Relaxed structures from a DFT study of these cases:
- iodoethane adsorbed on amorphous Si3N4 with 4.3 NH2 and 4.3 NH per nm²
- the reaction N-H* + EtI → N-C2H5* + HI (EtI = iodoethane) on amorphous Si3N4 with 4.3 NH2 and 4.3 NH per nm²

They can include metastable forms and reference structures, such as a clean host or a free molecule. Learned potentials proposed many of the starting structures, and made any amorphous part.

A slab (C2H33IN46Si31), relaxed in r2SCAN+rVV10 with the first 39 atoms held:
113
Lattice="10.7284 0 0 0.5929 10.8538 0 0 0 27.5" pbc="T T F"
H 2.188 4.547 6
H 5.754 2.33 6.18
H 10.494 4.26 6.169
H 3.997 7.335 6.398
H 6.981 8.052 6.418
H 3.483 2.948 6.589
H 6.258 10.457 6.727
H 5.228 4.858 6.786
Si 1.007 4.578 6.898
H 1.956 8.568 7.009
H 10.335 1.802 7.178
N 3.734 6.919 7.282
Si 5.192 1.868 7.478
N 3.711 2.662 7.536
N 8.811 6.255 7.483
H 2.967 10.382 7.474
N 5.474 0.144 7.553
H 8.732 0.884 7.606
H 11.187 8.916 7.608
N 0.959 6.191 7.706
Si 7.428 7.49 7.714
N 8.138 0.096 7.828
Si 4.791 5.75 7.882
Si 2.231 7.385 7.867
N 10.335 8.554 8.019
N 1.193 3.546 8.276
Si 10.277 6.88 8.401
N 3.258 10.443 8.433
Si 10.619 2.415 8.501
N 6.178 6.616 8.522
Si 6.696 0.455 8.708
N 6.376 2.136 8.84
Si 2.89 3.427 8.774
Si 9.291 9.658 8.783
Si 8.696 4.95 8.914
N 7.897 8.588 8.904
N 9.094 3.269 8.985
N 3.942 4.813 9.137
N 2.371 7.853 9.543
Si 2.263 0.795 9.617
N 0.541 1.139 9.561
Si 3.486 9.26 9.628
Si 7.496 3.029 9.839
N 9.8 5.965 9.786
N 7.274 4.741 9.892
N 3.077 2.263 10
N 4.98 8.624 9.996
Si 6.638 8.918 10.038
Si 6.424 6.2 10.217
N 7.101 10.531 10.343
N 9.645 10.525 10.312
Si 3.917 5.096 10.822
N 3.427 10.557 10.808
Si 10.523 0.272 10.896
Si 1.965 7.065 11.101
N 7.029 7.593 11.105
N 5.011 6.281 11.247
N 2.292 5.343 11.268
Si 10.036 5.741 11.445
N 7.785 2.46 11.458
Si 8.425 10.338 11.506
Si 3.653 2.449 11.626
N 4.635 3.794 11.604
Si 4.709 7.943 11.613
N 0.965 9.683 11.604
N 10.526 4.109 11.81
N 11.111 7.05 11.762
N 3.037 7.993 12.139
N 4.74 1.267 12.238
N 10.479 1.358 12.27
Si 9.429 2.777 12.273
Si 4.379 10.706 12.264
Si 1.455 4.259 12.39
Si 10.64 8.576 12.415
N 8.965 8.863 12.361
Si 6.448 1.772 12.547
H 5.058 4.052 12.487
N 8.724 6.021 12.509
Si 7.926 7.511 12.544
N 2.225 2.7 12.589
N 5.254 9.275 12.593
Si 2.145 9.371 12.828
N 7.381 0.384 12.891
Si 1.266 1.401 13.23
H 8.591 5.32 13.232
N 2.941 10.834 13.314
H 5.816 9.125 13.424
H 7.884 10.688 13.733
N 6.207 2.804 13.885
N 9.003 3.231 13.895
N 0.863 8.812 13.871
N 1.541 4.971 13.959
N 7.07 7.667 14.045
H 6.836 3.549 14.136
H 1.039 5.838 14.093
H 5.303 2.869 14.324
H 6.497 6.883 14.344
H 8.496 2.527 14.42
H 9.847 3.442 14.419
H 3.385 6.984 14.54
H 0.972 8.126 14.603
H 1.385 4.339 14.733
N 0.778 1.823 14.836
H 7.669 7.92 14.822
H 10.71 1.293 15.169
H 1.526 1.717 15.511
C 3.479 7.093 15.618
H 4.997 8.625 15.62
H 3.339 9.215 15.722
H 2.537 6.829 16.093
C 4.02 8.427 16.062
I 4.788 5.447 16.186
H 4.106 8.489 17.147

A slab (C2H33IN46Si31), relaxed in r2SCAN+rVV10 with the first 39 atoms held:
113
Lattice="10.7284 0 0 0.5929 10.8538 0 0 0 27.5" pbc="T T F"
H 2.188 4.547 6
H 5.754 2.33 6.18
H 10.494 4.26 6.169
H 3.997 7.335 6.398
H 6.981 8.052 6.418
H 3.483 2.948 6.589
H 6.258 10.457 6.727
H 5.228 4.858 6.786
Si 1.007 4.578 6.898
H 1.956 8.568 7.009
H 10.335 1.802 7.178
N 3.734 6.919 7.282
Si 5.192 1.868 7.478
N 3.711 2.662 7.536
N 8.811 6.255 7.483
H 2.967 10.382 7.474
N 5.474 0.144 7.553
H 8.732 0.884 7.606
H 11.187 8.916 7.608
N 0.959 6.191 7.706
Si 7.428 7.49 7.714
N 8.138 0.096 7.828
Si 4.791 5.75 7.882
Si 2.231 7.385 7.867
N 10.335 8.554 8.019
N 1.193 3.546 8.276
Si 10.277 6.88 8.401
N 3.258 10.443 8.433
Si 10.619 2.415 8.501
N 6.178 6.616 8.522
Si 6.696 0.455 8.708
N 6.376 2.136 8.84
Si 2.89 3.427 8.774
Si 9.291 9.658 8.783
Si 8.696 4.95 8.914
N 7.897 8.588 8.904
N 9.094 3.269 8.985
N 3.942 4.813 9.137
N 2.371 7.853 9.543
Si 2.26 0.794 9.616
N 0.538 1.138 9.562
Si 3.486 9.26 9.628
Si 7.497 3.029 9.839
N 9.804 5.959 9.787
N 7.274 4.74 9.89
N 3.074 2.26 9.996
N 4.98 8.625 9.997
Si 6.639 8.916 10.039
Si 6.425 6.199 10.216
N 7.099 10.53 10.344
N 9.64 10.524 10.317
Si 3.917 5.099 10.822
N 3.425 10.557 10.808
Si 10.521 0.27 10.897
Si 1.96 7.068 11.099
N 7.039 7.588 11.097
N 5.013 6.284 11.247
N 2.29 5.347 11.264
Si 10.037 5.74 11.45
N 7.789 2.461 11.46
Si 8.419 10.342 11.512
Si 3.654 2.45 11.619
N 4.631 3.795 11.596
Si 4.703 7.943 11.613
N 0.958 9.68 11.604
N 10.53 4.112 11.836
N 11.106 7.055 11.764
N 3.033 7.993 12.138
N 4.742 1.271 12.231
N 10.481 1.353 12.273
Si 9.434 2.773 12.279
Si 4.381 10.709 12.262
Si 1.47 4.264 12.397
Si 10.631 8.578 12.422
N 8.953 8.866 12.379
Si 6.446 1.78 12.543
H 5.078 4.021 12.479
N 8.717 6.014 12.504
Si 7.92 7.505 12.545
N 2.225 2.697 12.579
N 5.258 9.277 12.585
Si 2.143 9.367 12.82
N 7.38 0.394 12.902
Si 1.271 1.402 13.223
H 8.602 5.333 13.246
N 2.937 10.83 13.309
H 5.778 9.13 13.443
H 7.814 10.67 13.716
N 6.186 2.878 13.828
N 9.007 3.186 13.917
N 0.863 8.817 13.874
N 1.615 4.987 13.955
N 7.041 7.624 14.033
H 1.268 5.93 14.056
H 6.924 3.458 14.196
H 6.479 6.834 14.323
H 8.574 2.415 14.414
H 5.392 2.756 14.437
H 9.858 3.408 14.427
H 0.975 8.127 14.602
H 1.356 4.413 14.746
N 0.81 1.845 14.835
H 7.553 7.983 14.827
H 4.147 8.18 14.924
H 0.072 1.272 15.227
H 1.595 1.829 15.477
H 2.922 10.186 15.746
C 3.886 8.255 15.98
H 2.969 7.678 16.139
I 4.832 0.059 16.173
C 3.641 9.684 16.39
H 4.678 7.792 16.57
H 3.375 9.792 17.439

A slab (C2H33IN46Si31), relaxed in r2SCAN+rVV10 with the first 39 atoms held:
113
Lattice="10.7284 0 0 0.5929 10.8538 0 0 0 27.5" pbc="T T F"
H 2.188 4.547 6
H 5.754 2.33 6.18
H 10.494 4.26 6.169
H 3.997 7.335 6.398
H 6.981 8.052 6.418
H 3.483 2.948 6.589
H 6.258 10.457 6.727
H 5.228 4.858 6.786
Si 1.007 4.578 6.898
H 1.956 8.568 7.009
H 10.335 1.802 7.178
N 3.734 6.919 7.282
Si 5.192 1.868 7.478
N 3.711 2.662 7.536
N 8.811 6.255 7.483
H 2.967 10.382 7.474
N 5.474 0.144 7.553
H 8.732 0.884 7.606
H 11.187 8.916 7.608
N 0.959 6.191 7.706
Si 7.428 7.49 7.714
N 8.138 0.096 7.828
Si 4.791 5.75 7.882
Si 2.231 7.385 7.867
N 10.335 8.554 8.019
N 1.193 3.546 8.276
Si 10.277 6.88 8.401
N 3.258 10.443 8.433
Si 10.619 2.415 8.501
N 6.178 6.616 8.522
Si 6.696 0.455 8.708
N 6.376 2.136 8.84
Si 2.89 3.427 8.774
Si 9.291 9.658 8.783
Si 8.696 4.95 8.914
N 7.897 8.588 8.904
N 9.094 3.269 8.985
N 3.942 4.813 9.137
N 2.371 7.853 9.543
Si 2.26 0.796 9.614
N 0.539 1.138 9.56
Si 3.486 9.261 9.632
Si 7.496 3.03 9.834
N 9.801 5.963 9.786
N 7.272 4.739 9.887
N 3.072 2.262 9.998
N 4.982 8.635 10.02
Si 6.645 8.912 10.044
Si 6.427 6.199 10.218
N 7.101 10.53 10.344
N 9.645 10.526 10.312
Si 3.918 5.097 10.824
N 3.42 10.56 10.807
Si 10.526 0.266 10.894
Si 1.959 7.069 11.106
N 7.045 7.584 11.097
N 5.012 6.283 11.247
N 2.293 5.346 11.277
Si 10.027 5.741 11.447
N 7.788 2.458 11.452
Si 8.424 10.342 11.506
Si 3.652 2.448 11.621
N 4.632 3.791 11.594
Si 4.706 7.94 11.626
N 0.964 9.676 11.603
N 10.522 4.108 11.813
N 11.102 7.051 11.767
N 3.033 7.992 12.148
N 4.741 1.265 12.231
N 10.484 1.353 12.267
Si 9.432 2.77 12.271
Si 4.378 10.704 12.255
Si 1.453 4.256 12.389
Si 10.629 8.579 12.42
N 8.952 8.869 12.361
Si 6.45 1.777 12.533
H 5.095 4.006 12.473
N 8.705 6.006 12.504
N 2.225 2.698 12.586
Si 7.92 7.506 12.553
N 5.277 9.276 12.601
Si 2.139 9.369 12.835
N 7.393 0.398 12.895
Si 1.271 1.396 13.228
H 8.61 5.324 13.25
N 2.948 10.828 13.316
H 5.528 9.077 13.562
H 7.862 10.687 13.721
N 6.183 2.877 13.814
N 9.01 3.2 13.902
N 0.85 8.826 13.872
N 1.529 4.959 13.966
H 1.089 5.863 14.077
N 7.091 7.589 14.072
H 6.919 3.448 14.201
H 5.044 5.684 14.289
H 8.565 2.453 14.423
H 9.849 3.448 14.416
H 5.418 2.723 14.45
H 7.04 6.731 14.608
H 0.936 8.185 14.646
H 1.26 4.338 14.72
H 3.165 7.234 14.722
H 7.424 8.314 14.694
N 0.788 1.821 14.837
H 10.723 1.288 15.172
H 3.773 4.86 15.213
C 4.488 5.677 15.224
H 1.54 1.7 15.506
C 3.855 7.004 15.538
H 4.599 7.8 15.59
H 3.302 6.978 16.478
I 5.966 5.12 16.734

A slab (C2H33IN46Si31), relaxed in r2SCAN+rVV10 with the first 39 atoms held:
113
Lattice="10.7284 0 0 0.5929 10.8538 0 0 0 27.5" pbc="T T F"
H 2.188 4.547 6
H 5.754 2.33 6.18
H 10.494 4.26 6.169
H 3.997 7.335 6.398
H 6.981 8.052 6.418
H 3.483 2.948 6.589
H 6.258 10.457 6.727
H 5.228 4.858 6.786
Si 1.007 4.578 6.898
H 1.956 8.568 7.009
H 10.335 1.802 7.178
N 3.734 6.919 7.282
Si 5.192 1.868 7.478
N 3.711 2.662 7.536
N 8.811 6.255 7.483
H 2.967 10.382 7.474
N 5.474 0.144 7.553
H 8.732 0.884 7.606
H 11.187 8.916 7.608
N 0.959 6.191 7.706
Si 7.428 7.49 7.714
N 8.138 0.096 7.828
Si 4.791 5.75 7.882
Si 2.231 7.385 7.867
N 10.335 8.554 8.019
N 1.193 3.546 8.276
Si 10.277 6.88 8.401
N 3.258 10.443 8.433
Si 10.619 2.415 8.501
N 6.178 6.616 8.522
Si 6.696 0.455 8.708
N 6.376 2.136 8.84
Si 2.89 3.427 8.774
Si 9.291 9.658 8.783
Si 8.696 4.95 8.914
N 7.897 8.588 8.904
N 9.094 3.269 8.985
N 3.942 4.813 9.137
N 2.371 7.853 9.543
Si 2.263 0.795 9.617
N 0.541 1.139 9.561
Si 3.486 9.26 9.629
Si 7.496 3.029 9.839
N 9.8 5.963 9.785
N 7.274 4.741 9.892
N 3.076 2.264 10.002
N 4.98 8.624 9.998
Si 6.638 8.917 10.038
Si 6.424 6.199 10.216
N 7.101 10.531 10.343
N 9.645 10.525 10.312
Si 3.917 5.095 10.822
N 3.427 10.558 10.809
Si 10.524 0.273 10.897
Si 1.966 7.065 11.1
N 7.029 7.592 11.104
N 5.011 6.281 11.248
N 2.293 5.343 11.27
Si 10.037 5.741 11.443
N 7.786 2.46 11.458
Si 8.425 10.338 11.505
Si 3.653 2.449 11.628
N 4.637 3.793 11.603
Si 4.708 7.943 11.615
N 0.965 9.685 11.605
N 10.528 4.11 11.812
N 11.112 7.05 11.758
N 3.036 7.995 12.137
N 4.74 1.266 12.239
N 10.482 1.36 12.27
Si 9.43 2.777 12.274
Si 4.378 10.705 12.266
Si 1.456 4.262 12.394
Si 10.639 8.576 12.411
N 8.964 8.863 12.36
Si 6.449 1.771 12.546
H 5.063 4.051 12.486
N 8.728 6.021 12.509
Si 7.927 7.51 12.542
N 2.229 2.705 12.598
N 5.255 9.274 12.595
Si 2.144 9.368 12.831
N 7.382 0.383 12.891
Si 1.268 1.401 13.233
H 8.589 5.316 13.227
N 2.941 10.832 13.317
H 5.815 9.125 13.427
H 7.885 10.687 13.732
N 6.208 2.802 13.884
N 9.004 3.233 13.895
N 0.859 8.804 13.868
N 1.528 4.983 13.965
N 7.068 7.654 14.045
H 6.833 3.552 14.134
H 0.957 5.805 14.106
H 5.303 2.869 14.32
H 6.523 6.846 14.332
H 8.491 2.534 14.419
H 9.848 3.439 14.421
H 3.227 6.814 14.616
H 0.969 8.102 14.585
H 1.41 4.336 14.735
N 0.777 1.821 14.838
H 7.67 7.901 14.821
H 10.711 1.289 15.171
H 4.538 7.868 15.219
H 1.525 1.716 15.514
C 3.751 7.172 15.5
I 4.825 5.404 16.177
H 2.387 8.639 16.221
C 2.843 7.709 16.577
H 2.048 7.001 16.817
H 3.388 7.934 17.493

A slab (C2H33IN46Si31), relaxed in r2SCAN+rVV10 with the first 39 atoms held:
113
Lattice="10.7284 0 0 0.5929 10.8538 0 0 0 27.5" pbc="T T F"
H 2.188 4.547 6
H 5.754 2.33 6.18
H 10.494 4.26 6.169
H 3.997 7.335 6.398
H 6.981 8.052 6.418
H 3.483 2.948 6.589
H 6.258 10.457 6.727
H 5.228 4.858 6.786
Si 1.007 4.578 6.898
H 1.956 8.568 7.009
H 10.335 1.802 7.178
N 3.734 6.919 7.282
Si 5.192 1.868 7.478
N 3.711 2.662 7.536
N 8.811 6.255 7.483
H 2.967 10.382 7.474
N 5.474 0.144 7.553
H 8.732 0.884 7.606
H 11.187 8.916 7.608
N 0.959 6.191 7.706
Si 7.428 7.49 7.714
N 8.138 0.096 7.828
Si 4.791 5.75 7.882
Si 2.231 7.385 7.867
N 10.335 8.554 8.019
N 1.193 3.546 8.276
Si 10.277 6.88 8.401
N 3.258 10.443 8.433
Si 10.619 2.415 8.501
N 6.178 6.616 8.522
Si 6.696 0.455 8.708
N 6.376 2.136 8.84
Si 2.89 3.427 8.774
Si 9.291 9.658 8.783
Si 8.696 4.95 8.914
N 7.897 8.588 8.904
N 9.094 3.269 8.985
N 3.942 4.813 9.137
N 2.371 7.853 9.543
Si 2.256 0.797 9.613
N 0.536 1.143 9.566
Si 3.474 9.262 9.638
Si 7.493 3.031 9.843
N 9.791 5.975 9.787
N 7.277 4.749 9.902
N 3.073 2.263 9.997
N 4.976 8.64 9.991
Si 6.625 8.93 10.01
Si 6.406 6.202 10.219
N 7.103 10.532 10.34
N 9.652 10.523 10.301
Si 3.919 5.079 10.824
N 3.4 10.564 10.81
Si 10.528 0.263 10.9
Si 2.003 7.07 11.113
N 6.941 7.638 11.15
N 4.996 6.274 11.231
N 2.303 5.338 11.281
Si 10.05 5.746 11.443
N 7.776 2.453 11.461
Si 8.436 10.298 11.485
Si 3.645 2.44 11.624
N 4.64 3.776 11.602
Si 4.78 7.949 11.63
N 0.963 9.672 11.608
N 10.517 4.1 11.78
N 0.414 7.036 11.759
N 3.079 8.018 12.142
N 4.721 1.245 12.227
N 10.46 1.346 12.281
Si 9.425 2.776 12.263
N 8.975 8.821 12.303
Si 4.327 10.702 12.279
Si 1.441 4.253 12.382
Si 10.646 8.551 12.406
Si 6.428 1.739 12.528
H 5.078 4.013 12.486
N 8.76 6.041 12.528
N 2.213 2.697 12.583
Si 7.907 7.495 12.56
N 5.223 9.284 12.696
Si 2.135 9.357 12.846
H 6.188 9.579 12.821
N 7.265 0.273 12.858
H 8.501 5.27 13.137
Si 1.252 1.406 13.242
N 2.908 10.832 13.325
H 8.182 10.849 13.771
N 6.221 2.787 13.85
N 9.008 3.25 13.883
N 1.472 4.967 13.948
N 0.848 8.792 13.871
N 7.013 7.442 14.02
H 6.897 3.478 14.131
H 0.998 5.85 14.072
H 3.756 5.339 14.306
H 6.302 8.118 14.255
H 8.532 2.545 14.434
H 9.859 3.483 14.387
H 5.435 2.698 14.476
H 0.958 8.119 14.615
H 1.327 4.352 14.737
N 0.787 1.874 14.836
H 7.52 7.145 14.841
H 5.429 5.583 14.923
H 4.099 7.736 14.916
C 4.368 5.643 15.15
H 0.074 1.291 15.257
H 1.574 1.92 15.474
C 3.95 6.982 15.696
H 2.893 6.984 15.966
I 4.016 4.051 16.602
H 4.529 7.27 16.575

A slab (C2H33IN46Si31), relaxed in r2SCAN+rVV10 with the first 39 atoms held:
113
Lattice="10.7284 0 0 0.5929 10.8538 0 0 0 27.5" pbc="T T F"
H 2.188 4.547 6
H 5.754 2.33 6.18
H 10.494 4.26 6.169
H 3.997 7.335 6.398
H 6.981 8.052 6.418
H 3.483 2.948 6.589
H 6.258 10.457 6.727
H 5.228 4.858 6.786
Si 1.007 4.578 6.898
H 1.956 8.568 7.009
H 10.335 1.802 7.178
N 3.734 6.919 7.282
Si 5.192 1.868 7.478
N 3.711 2.662 7.536
N 8.811 6.255 7.483
H 2.967 10.382 7.474
N 5.474 0.144 7.553
H 8.732 0.884 7.606
H 11.187 8.916 7.608
N 0.959 6.191 7.706
Si 7.428 7.49 7.714
N 8.138 0.096 7.828
Si 4.791 5.75 7.882
Si 2.231 7.385 7.867
N 10.335 8.554 8.019
N 1.193 3.546 8.276
Si 10.277 6.88 8.401
N 3.258 10.443 8.433
Si 10.619 2.415 8.501
N 6.178 6.616 8.522
Si 6.696 0.455 8.708
N 6.376 2.136 8.84
Si 2.89 3.427 8.774
Si 9.291 9.658 8.783
Si 8.696 4.95 8.914
N 7.897 8.588 8.904
N 9.094 3.269 8.985
N 3.942 4.813 9.137
N 2.371 7.853 9.543
Si 2.261 0.794 9.617
N 0.539 1.139 9.564
Si 3.486 9.261 9.63
Si 7.495 3.031 9.838
N 9.803 5.96 9.787
N 7.273 4.742 9.888
N 3.079 2.26 9.995
N 4.978 8.624 10
Si 6.637 8.917 10.039
Si 6.425 6.201 10.216
N 7.101 10.53 10.342
N 9.646 10.517 10.313
Si 3.918 5.097 10.821
N 3.424 10.558 10.809
Si 10.521 0.27 10.9
Si 1.965 7.066 11.1
N 7.035 7.591 11.101
N 5.013 6.282 11.25
N 2.293 5.344 11.266
Si 10.037 5.739 11.449
N 7.783 2.468 11.459
Si 8.424 10.33 11.507
Si 3.653 2.446 11.619
N 4.635 3.791 11.597
Si 4.703 7.943 11.618
N 0.961 9.686 11.62
N 10.529 4.112 11.835
N 11.112 7.05 11.76
N 3.033 7.993 12.141
N 4.739 1.268 12.238
N 10.475 1.355 12.273
Si 9.429 2.774 12.278
Si 4.377 10.705 12.265
Si 1.468 4.26 12.396
Si 10.638 8.57 12.417
N 8.964 8.859 12.367
Si 6.447 1.768 12.541
H 5.075 4.042 12.474
N 8.719 6.016 12.506
Si 7.922 7.508 12.545
N 2.224 2.692 12.576
N 5.255 9.276 12.592
Si 2.147 9.366 12.838
N 7.372 0.378 12.881
Si 1.266 1.401 13.229
H 8.601 5.33 13.243
N 2.94 10.831 13.32
H 5.798 9.127 13.435
H 7.974 10.726 13.754
N 6.203 2.803 13.882
N 8.997 3.196 13.912
N 0.863 8.794 13.882
N 1.619 4.97 13.958
N 7.056 7.649 14.043
H 1.286 5.916 14.073
H 6.88 3.487 14.182
H 5.304 2.859 14.331
H 6.474 6.87 14.323
H 8.556 2.437 14.423
H 9.844 3.426 14.424
H 0.997 8.078 14.584
H 1.356 4.388 14.742
N 0.792 1.846 14.833
H 7.646 7.925 14.82
H 10.729 1.319 15.188
H 1.55 1.738 15.497
H 6.143 0.775 15.773
H 6.28 9.933 15.991
I 9.506 9.982 16.064
C 6.594 10.839 16.513
H 5.185 0.289 17.177
C 7.845 10.61 17.328
H 7.605 0.657 17.823
H 7.737 9.814 18.06

A slab (H28N46Si31), relaxed in r2SCAN+rVV10 with the first 39 atoms held:
105
Lattice="10.7284 0 0 0.5929 10.8538 0 0 0 27.5" pbc="T T F"
H 2.188 4.547 6
H 5.754 2.33 6.18
H 10.494 4.26 6.169
H 3.997 7.335 6.398
H 6.981 8.052 6.418
H 3.483 2.948 6.589
H 6.258 10.457 6.727
H 5.228 4.858 6.786
Si 1.007 4.578 6.898
H 1.956 8.568 7.009
H 10.335 1.802 7.178
N 3.734 6.919 7.282
Si 5.192 1.868 7.478
N 3.711 2.662 7.536
N 8.811 6.255 7.483
H 2.967 10.382 7.474
N 5.474 0.144 7.553
H 8.732 0.884 7.606
H 11.187 8.916 7.608
N 0.959 6.191 7.706
Si 7.428 7.49 7.714
N 8.138 0.096 7.828
Si 4.791 5.75 7.882
Si 2.231 7.385 7.867
N 10.335 8.554 8.019
N 1.193 3.546 8.276
Si 10.277 6.88 8.401
N 3.258 10.443 8.433
Si 10.619 2.415 8.501
N 6.178 6.616 8.522
Si 6.696 0.455 8.708
N 6.376 2.136 8.84
Si 2.89 3.427 8.774
Si 9.291 9.658 8.783
Si 8.696 4.95 8.914
N 7.897 8.588 8.904
N 9.094 3.269 8.985
N 3.942 4.813 9.137
N 2.371 7.853 9.543
Si 2.254 0.796 9.612
N 0.534 1.143 9.567
Si 3.473 9.262 9.639
Si 7.491 3.033 9.843
N 9.797 5.968 9.789
N 7.276 4.75 9.899
N 3.076 2.261 9.994
N 4.974 8.64 9.992
Si 6.623 8.929 10.009
Si 6.405 6.203 10.218
N 7.101 10.532 10.34
N 9.648 10.518 10.304
Si 3.915 5.084 10.821
N 3.395 10.564 10.811
Si 10.522 0.264 10.9
Si 1.999 7.075 11.111
N 6.943 7.638 11.144
N 4.995 6.275 11.228
N 2.299 5.344 11.274
N 7.77 2.461 11.465
Si 10.055 5.749 11.451
Si 8.432 10.297 11.488
Si 3.641 2.437 11.62
N 4.633 3.779 11.609
Si 4.777 7.948 11.632
N 0.957 9.678 11.617
N 10.53 4.11 11.817
N 0.411 7.047 11.758
N 3.075 8.022 12.14
N 4.719 1.245 12.225
N 10.45 1.351 12.277
Si 9.422 2.784 12.271
N 8.963 8.822 12.317
Si 4.325 10.7 12.278
Si 1.465 4.259 12.396
Si 10.637 8.555 12.413
Si 6.425 1.742 12.529
H 5.026 4.055 12.5
N 8.757 6.041 12.526
N 2.209 2.684 12.575
Si 7.894 7.489 12.563
N 5.222 9.285 12.694
Si 2.133 9.356 12.85
H 6.186 9.573 12.834
N 7.273 0.286 12.858
H 8.51 5.27 13.14
Si 1.244 1.399 13.23
N 2.907 10.832 13.327
H 8.153 10.837 13.775
N 6.215 2.738 13.904
N 8.983 3.255 13.883
N 0.844 8.796 13.876
N 1.609 4.968 13.955
N 6.974 7.412 14
H 6.786 3.545 14.095
H 1.315 5.927 14.067
H 6.217 8.035 14.233
H 5.312 2.766 14.349
H 8.446 2.586 14.422
H 9.819 3.474 14.415
H 0.941 8.132 14.63
H 1.347 4.401 14.749
N 0.758 1.85 14.83
H 7.399 7.001 14.816
H 10.698 1.317 15.177
H 1.512 1.753 15.501

A slab (C2H32N46Si31), relaxed in r2SCAN+rVV10 with the first 39 atoms held:
111
Lattice="10.7284 0 0 0.5929 10.8538 0 0 0 27.5" pbc="T T F"
H 2.188 4.547 6
H 5.754 2.33 6.18
H 10.494 4.261 6.169
H 3.997 7.335 6.398
H 6.981 8.052 6.417
H 3.483 2.948 6.589
H 6.258 10.457 6.727
H 5.228 4.859 6.786
Si 1.007 4.577 6.898
H 1.956 8.568 7.009
H 10.335 1.802 7.178
N 3.734 6.919 7.282
Si 5.192 1.868 7.478
N 3.711 2.662 7.536
N 8.811 6.255 7.483
H 2.967 10.382 7.474
N 5.474 0.144 7.553
H 8.732 0.884 7.605
H 11.187 8.916 7.608
N 0.959 6.191 7.706
Si 7.428 7.49 7.714
N 8.138 0.096 7.828
Si 4.791 5.75 7.882
Si 2.231 7.385 7.867
N 10.335 8.554 8.019
N 1.193 3.546 8.275
Si 10.277 6.88 8.401
N 3.258 10.443 8.433
Si 10.619 2.415 8.501
N 6.178 6.616 8.522
Si 6.697 0.455 8.707
N 6.376 2.136 8.839
Si 2.889 3.427 8.774
Si 9.291 9.658 8.783
Si 8.696 4.95 8.914
N 7.897 8.588 8.904
N 9.094 3.269 8.985
N 3.942 4.813 9.137
N 2.371 7.853 9.543
Si 2.26 0.794 9.616
N 0.538 1.138 9.563
Si 3.485 9.26 9.628
Si 7.496 3.029 9.837
N 9.804 5.959 9.788
N 7.274 4.74 9.891
N 3.077 2.26 9.995
N 4.979 8.625 9.999
Si 6.638 8.916 10.039
Si 6.424 6.199 10.216
N 7.1 10.53 10.344
N 9.642 10.519 10.316
Si 3.916 5.1 10.822
N 3.426 10.558 10.806
Si 10.521 0.269 10.899
Si 1.961 7.07 11.1
N 7.04 7.588 11.096
N 5.013 6.284 11.25
N 2.29 5.348 11.265
N 7.785 2.462 11.458
Si 10.041 5.743 11.451
Si 8.421 10.338 11.511
Si 3.652 2.448 11.62
N 4.63 3.794 11.596
Si 4.698 7.945 11.615
N 0.963 9.684 11.611
N 10.532 4.114 11.838
N 11.107 7.059 11.758
N 3.032 7.995 12.142
N 4.74 1.269 12.238
N 10.474 1.355 12.272
Si 9.431 2.776 12.276
Si 4.378 10.706 12.26
Si 1.471 4.262 12.397
Si 10.635 8.579 12.424
N 8.956 8.864 12.378
Si 6.446 1.776 12.541
H 5.074 4.032 12.476
N 8.727 6.022 12.512
Si 7.919 7.507 12.542
N 2.222 2.692 12.577
N 5.263 9.277 12.585
Si 2.144 9.37 12.837
N 7.382 0.391 12.898
Si 1.264 1.4 13.226
H 8.593 5.323 13.235
N 2.945 10.834 13.312
H 5.764 9.12 13.453
H 7.852 10.677 13.723
N 6.191 2.844 13.852
N 8.992 3.21 13.906
N 1.636 4.991 13.949
N 0.86 8.817 13.876
H 1.365 5.959 14.041
N 7.029 7.631 14.032
H 6.881 3.5 14.18
H 6.381 6.88 14.239
H 8.521 2.465 14.409
H 5.335 2.817 14.379
H 9.845 3.41 14.421
H 0.961 8.158 14.634
N 0.787 1.834 14.824
H 1.362 4.45 14.756
H 7.615 7.778 14.844
H 10.68 1.363 15.149
H 2.745 2.206 15.404
C 1.8 1.922 15.878
H 2.877 10.679 16.001
H 1.545 2.739 16.567
C 1.978 0.633 16.666
H 1.039 0.344 17.146
H 2.73 0.755 17.45
